Relaxed structures: Pm-3m ScAl3(100) on P63mc MoN(10-10)

2 cells of ScAl3(100) on 1 of MoN(10-10), with [01-1] along [0001]; the film is strained by −0.6% and −2.3% in the plane and +1.1% along its normal. The learned potential PET-MAD placed the film on the substrate, for up to three pairs of terminations. DFT then relaxed up to 6 Å on each side of the interface, with the rest of the substrate held and the rest of the film rigid, and the same atoms of each slab alone.

The interface (18 Al, 24 Mo, 24 N and 6 Sc atoms), relaxed in r2SCAN+rVV10:
72
Lattice="5.6371 0 0 0 5.7333 0 0 0 40.32" pbc="T T F"
N 4.214 1.425 7.282
N 4.211 4.296 7.283
Mo 5.54 2.867 8.017
Mo 2.943 5.731 7.984
Mo 2.887 2.859 8.068
Mo 5.578 5.729 8.069
N 1.404 1.426 8.498
N 1.407 4.297 8.496
N 4.276 2.859 9.599
N 4.151 5.726 9.585
Mo 0.027 1.347 10.321
Mo 0.027 4.372 10.319
Mo 2.785 1.515 10.379
Mo 2.787 4.21 10.381
N 1.301 2.862 11.191
N 1.45 5.728 11.193
N 4.258 1.433 12.009
N 4.256 4.3 12.008
Mo 2.828 2.867 12.73
Mo 2.793 0 12.864
Mo 5.612 0 12.864
Mo 0.01 2.867 12.998
N 1.456 1.432 13.691
N 1.456 4.301 13.691
N 4.275 0 14.518
N 4.097 2.867 14.519
Mo 0.01 1.549 15.28
Mo 0.01 4.184 15.28
Mo 2.828 1.318 15.414
Mo 2.828 4.416 15.414
N 1.28 0 16.183
N 1.472 2.866 16.166
N 4.274 1.438 16.993
N 4.269 4.299 16.992
Mo 2.832 0.006 17.733
Mo 2.806 2.864 17.81
Mo 5.631 2.876 17.823
Mo 0.003 5.73 17.933
N 1.434 1.429 18.658
N 1.44 4.309 18.659
N 4.115 0.001 19.471
N 4.327 2.869 19.47
Mo 0 1.276 20.234
Mo 0.002 4.462 20.234
Mo 2.836 1.62 20.27
Mo 2.836 4.117 20.271
N 1.595 0.003 21.159
N 1.232 2.87 21.168
Al 0.345 0.005 22.681
Sc 3.17 0.005 22.685
Al 2.479 2.872 22.693
Sc 5.29 2.871 22.692
Al 1.399 1.439 24.761
Al 1.401 4.307 24.761
Al 4.215 1.443 24.89
Al 4.219 4.306 24.889
Sc 2.788 0.008 26.881
Al 5.613 0.008 26.871
Sc 0.009 2.875 26.879
Al 2.82 2.875 26.87
Al 1.397 1.441 28.936
Al 4.217 1.443 28.937
Al 1.398 4.31 28.937
Al 4.216 4.308 28.936
Sc 2.803 0.009 30.978
Al 5.624 0.009 31.041
Al 2.805 2.876 31.041
Sc 5.622 2.876 30.978
Al 1.397 1.446 33.11
Al 4.215 1.444 33.106
Al 1.397 4.311 33.106
Al 4.215 4.312 33.11

The strained slab of Pm-3m ScAl3(100) alone (18 Al and 6 Sc atoms), relaxed in r2SCAN+rVV10:
24
Lattice="5.6371 0 0 0 5.7333 0 0 0 24" pbc="T T F"
Sc 2.817 0.06 6.778
Sc 5.635 2.927 6.778
Al 5.635 0.06 6.927
Al 2.817 2.927 6.927
Al 1.407 1.493 8.865
Al 4.226 1.493 8.865
Al 1.407 4.36 8.865
Al 4.226 4.36 8.865
Sc 2.817 0.059 10.945
Sc 5.635 2.926 10.945
Al 5.635 0.059 10.96
Al 2.817 2.926 10.96
Al 1.407 1.492 13.007
Al 4.227 1.494 13.008
Al 1.408 4.36 13.008
Al 4.226 4.358 13.007
Sc 2.813 0.059 15.049
Sc 5.632 2.926 15.049
Al 5.633 0.059 15.112
Al 2.815 2.926 15.112
Al 1.406 1.496 17.181
Al 4.225 1.494 17.177
Al 1.407 4.361 17.177
Al 4.225 4.363 17.181

The interface (18 Al, 24 Mo, 24 N and 6 Sc atoms), relaxed in r2SCAN+rVV10:
72
Lattice="5.6371 0 0 0 5.7333 0 0 0 40.32" pbc="T T F"
N 4.26 2.861 7.293
N 4.222 5.728 7.282
Mo 5.546 1.385 8.034
Mo 2.896 1.468 8.047
Mo 2.896 4.26 8.046
Mo 5.545 4.346 8.033
N 1.39 2.864 8.51
N 1.437 5.729 8.515
N 4.235 1.429 9.597
N 4.244 4.292 9.596
Mo 0.046 0.001 10.328
Mo 2.782 2.87 10.294
Mo 2.799 5.723 10.331
Mo 0.021 2.856 10.41
N 1.449 1.425 11.2
N 1.438 4.301 11.201
N 4.111 2.866 12.023
N 4.286 5.732 12.01
Mo 0.01 1.549 12.806
Mo 0.01 4.184 12.806
Mo 2.828 1.318 12.939
Mo 2.828 4.416 12.939
N 1.278 0 13.7
N 1.456 2.867 13.701
N 4.275 1.435 14.528
N 4.275 4.299 14.528
Mo 2.828 0 15.221
Mo 2.793 2.867 15.355
Mo 5.612 2.867 15.355
Mo 0.01 0 15.489
N 1.477 1.436 16.185
N 1.452 4.294 16.172
N 4.247 2.854 17.01
N 4.108 5.733 17.005
Mo 0.004 1.338 17.746
Mo 0.014 4.394 17.762
Mo 2.828 1.498 17.932
Mo 2.833 4.199 17.903
N 1.291 2.886 18.643
N 1.416 5.705 18.636
N 4.364 1.452 19.482
N 4.203 4.308 19.481
Mo 2.824 0.162 20.222
Mo 2.811 2.749 20.21
Mo 5.629 5.586 20.349
Mo 5.615 3.018 20.421
N 1.285 1.435 20.863
N 1.725 4.314 21.195
Al 3.934 1.459 22.543
Sc 3.61 4.326 22.627
Al 0.789 4.301 22.84
Sc 1.093 1.442 22.853
Al 5.138 0.022 24.792
Al 2.377 2.91 24.822
Al 5.138 2.871 24.801
Al 2.376 5.719 24.828
Sc 0.944 1.445 26.849
Al 3.768 1.448 26.885
Al 0.953 4.313 26.861
Sc 3.773 4.314 26.875
Al 2.361 0.012 28.924
Al 5.18 0.014 28.925
Al 2.362 2.881 28.925
Al 5.179 2.879 28.924
Sc 0.948 1.446 30.967
Al 3.769 1.447 31.03
Al 0.95 4.313 31.03
Sc 3.767 4.313 30.967
Al 2.36 0.017 33.099
Al 5.179 0.015 33.094
Al 2.361 2.881 33.094
Al 5.179 2.883 33.099

The interface (18 Al, 24 Mo, 24 N and 6 Sc atoms), relaxed in r2SCAN+rVV10:
72
Lattice="5.6371 0 0 0 5.7333 0 0 0 40.32" pbc="T T F"
N 4.214 1.425 7.32
N 4.211 4.296 7.321
Mo 2.943 5.731 8.023
Mo 2.887 2.859 8.107
Mo 5.54 2.867 8.056
Mo 5.578 5.729 8.107
N 1.404 1.426 8.537
N 1.407 4.297 8.534
N 4.276 2.859 9.637
N 4.151 5.726 9.624
Mo 0.027 1.347 10.359
Mo 2.785 1.515 10.418
Mo 2.787 4.21 10.419
Mo 0.027 4.372 10.357
N 1.301 2.862 11.23
N 1.45 5.728 11.231
N 4.258 1.433 12.047
N 4.256 4.3 12.047
Mo 2.828 2.867 12.769
Mo 2.793 0 12.902
Mo 5.612 0 12.902
Mo 0.01 2.867 13.036
N 1.456 1.432 13.729
N 1.456 4.301 13.729
N 4.275 0 14.556
N 4.097 2.867 14.558
Mo 0.01 1.549 15.318
Mo 0.01 4.184 15.318
Mo 2.828 1.318 15.452
Mo 2.828 4.416 15.452
N 1.281 0 16.222
N 1.468 2.866 16.214
N 4.272 1.442 17.039
N 4.269 4.292 17.039
Mo 2.84 0.003 17.764
Mo 2.786 2.864 17.868
Mo 5.621 2.871 17.876
Mo 0.018 5.731 17.988
N 1.439 1.426 18.706
N 1.443 4.309 18.706
N 4.123 0 19.503
N 4.306 2.867 19.524
Mo 5.608 1.304 20.251
Mo 2.846 1.605 20.311
Mo 2.846 4.129 20.311
Mo 5.609 4.43 20.251
N 1.455 0.001 21.239
N 1.327 2.868 21.251
Al 1.397 1.43 22.629
Al 1.399 4.307 22.63
Al 4.216 1.438 22.739
Al 4.217 4.302 22.738
Sc 2.782 0.004 24.847
Al 5.605 0.004 24.762
Sc 0.022 2.871 24.84
Al 2.838 2.87 24.764
Al 1.405 1.438 26.865
Al 4.22 1.438 26.86
Al 1.405 4.303 26.865
Al 4.22 4.304 26.86
Sc 2.812 0.005 28.915
Al 5.633 0.004 28.907
Al 2.815 2.871 28.907
Sc 5.63 2.871 28.915
Al 1.404 1.44 30.996
Al 4.225 1.44 30.996
Al 1.407 4.307 30.996
Al 4.222 4.307 30.996
Sc 2.811 0.009 33.026
Al 5.63 0.01 33.037
Al 2.811 2.877 33.037
Sc 5.629 2.876 33.026

The strained slab of Pm-3m ScAl3(100) alone (18 Al and 6 Sc atoms), relaxed in r2SCAN+rVV10:
24
Lattice="5.6371 0 0 0 5.7333 0 0 0 24" pbc="T T F"
Al 1.396 1.454 6.849
Al 4.214 4.321 6.849
Al 4.214 1.454 6.851
Al 1.395 4.321 6.851
Sc 2.805 0.021 8.94
Al 5.623 0.021 8.906
Al 2.805 2.887 8.906
Sc 5.623 2.887 8.94
Al 1.396 1.454 10.994
Al 4.214 1.454 10.994
Al 1.395 4.32 10.994
Al 4.214 4.321 10.994
Al 5.626 0.02 13.048
Al 2.807 2.886 13.048
Sc 2.804 0.02 13.056
Sc 5.622 2.887 13.056
Al 1.396 1.456 15.138
Al 4.218 1.455 15.137
Al 1.399 4.322 15.137
Al 4.215 4.322 15.138
Sc 2.803 0.025 17.168
Al 5.622 0.025 17.178
Al 2.804 2.892 17.178
Sc 5.622 2.892 17.168
